Relaxed structures: In0.1875Al0.5625Ga0.25Sb/Al0.625Ga0.375As0.0625Sb0.9375 on GaAs0.0625Sb0.9375(001)

Each layer is strained to the substrate's lattice, and an alloy is one quasirandom cell.

Bulk Al0.625Ga0.375As0.0625Sb0.9375, strained in its (001) plane (10 Al, 1 As, 6 Ga and 15 Sb atoms), relaxed in r2SCAN+rVV10:
32
Lattice="8.5984 0 0 0 8.5984 0 0 0 12.2968" pbc="T T T"
Ga 4.308 4.303 0.762
Al 8.59 4.304 0.756
Ga 4.399 8.594 0.84
Al 8.483 8.593 0.854
Sb 2.156 0.001 2.285
Sb 2.157 4.298 2.29
Sb 6.441 4.305 2.304
As 6.441 8.588 2.304
Al 6.443 2.039 3.746
Al 2.157 2.145 3.837
Al 2.156 6.454 3.832
Ga 6.442 6.538 3.756
Sb 8.576 2.135 5.348
Sb 4.327 6.467 5.35
Sb 8.571 6.466 5.341
Sb 4.324 2.135 5.357
Al 4.319 4.304 6.9
Al 8.58 4.304 6.897
Al 4.305 8.597 6.922
Al 8.594 8.597 6.919
Sb 6.448 0.001 8.474
Sb 2.152 4.312 8.465
Sb 6.449 4.299 8.474
Sb 2.152 8.593 8.462
Al 2.149 2.137 10.025
Ga 6.445 2.151 10.005
Ga 6.449 6.449 10
Ga 2.155 6.47 10.024
Sb 8.583 6.472 11.543
Sb 4.325 2.132 11.566
Sb 8.571 2.124 11.556
Sb 4.32 6.465 11.554

A superlattice of the two layers (28 Al, 2 As, 15 Ga, 5 In and 46 Sb atoms), relaxed in r2SCAN:
96
Lattice="8.5984 0 0 0 8.5984 0 0 0 37.4957" pbc="T T T"
Al 4.368 4.314 0.774
In 8.538 4.313 0.765
Al 4.328 8.583 0.782
Al 8.563 8.58 0.815
Sb 2.236 4.388 2.332
Sb 2.164 8.504 2.289
Sb 6.424 8.596 2.412
Sb 6.372 4.296 2.506
In 2.183 2.134 3.949
Ga 6.414 2.12 4.002
Al 2.185 6.461 3.966
Ga 6.418 6.474 4.001
Sb 0.003 6.53 5.484
Sb 8.522 2.068 5.555
Sb 4.302 6.448 5.594
Sb 4.373 2.149 5.66
Ga 4.32 4.309 7.177
In 8.588 4.316 7.17
Al 4.312 8.584 7.174
Al 8.582 8.581 7.166
Sb 2.157 8.595 8.716
Sb 6.437 8.589 8.749
Sb 2.242 4.299 8.805
Sb 6.364 4.301 8.832
Al 2.181 2.12 10.321
Ga 6.414 2.124 10.328
Al 2.186 6.474 10.325
Al 6.414 6.469 10.338
Sb 8.591 2.079 11.829
Sb 8.594 6.521 11.821
Sb 4.302 2.136 11.938
Sb 4.306 6.461 11.936
Al 4.306 4.305 13.498
In 8.588 4.306 13.502
Al 4.314 8.592 13.507
Al 8.566 8.59 13.462
Sb 2.13 8.522 14.992
Sb 6.449 0.002 15.086
Sb 2.236 4.376 15.135
Sb 6.362 4.297 15.167
In 2.15 2.095 16.72
Ga 6.422 2.128 16.67
Al 2.157 6.505 16.7
Ga 6.424 6.471 16.665
Sb 8.563 6.485 18.218
Sb 4.402 2.113 18.344
Sb 8.471 2.123 18.31
Sb 4.322 6.501 18.262
Ga 4.33 4.328 19.773
Al 8.569 4.328 19.759
Ga 4.42 8.584 19.903
Al 8.459 8.576 19.873
Sb 2.144 0.001 21.298
Sb 2.154 4.303 21.281
Sb 6.445 4.325 21.34
As 6.45 8.573 21.364
Al 6.447 2.047 22.772
Al 2.153 2.152 22.843
Al 2.151 6.451 22.843
Ga 6.444 6.536 22.815
Sb 4.318 2.138 24.372
Sb 8.581 2.139 24.37
Sb 4.312 6.466 24.38
Sb 8.583 6.465 24.377
Al 4.302 0.003 25.946
Al 8.597 0.003 25.945
Al 4.316 4.301 25.926
Al 8.586 4.302 25.925
Sb 2.152 -0.001 27.492
Sb 6.448 0.003 27.501
Sb 2.151 4.31 27.492
Sb 6.452 4.299 27.495
Ga 6.449 2.155 29.035
Ga 6.454 6.446 29.031
Ga 2.156 6.469 29.05
Al 2.148 2.14 29.052
Sb 4.322 2.143 30.588
Sb 8.577 2.126 30.59
Sb 4.32 6.454 30.581
Sb 8.589 6.47 30.581
Al 0 4.301 32.096
Ga 4.305 4.3 32.106
Ga 4.398 8.596 32.138
Al 8.494 8.595 32.187
Sb 2.179 0.001 33.611
Sb 6.446 4.295 33.638
As 6.426 8.595 33.602
Sb 2.157 4.295 33.651
Al 6.431 2.022 35.073
Ga 6.43 6.552 35.051
Al 2.178 2.129 35.19
Al 2.177 6.467 35.178
Sb 8.552 6.553 36.616
Sb 8.57 2.04 36.652
Sb 4.342 2.137 36.729
Sb 4.359 6.462 36.694
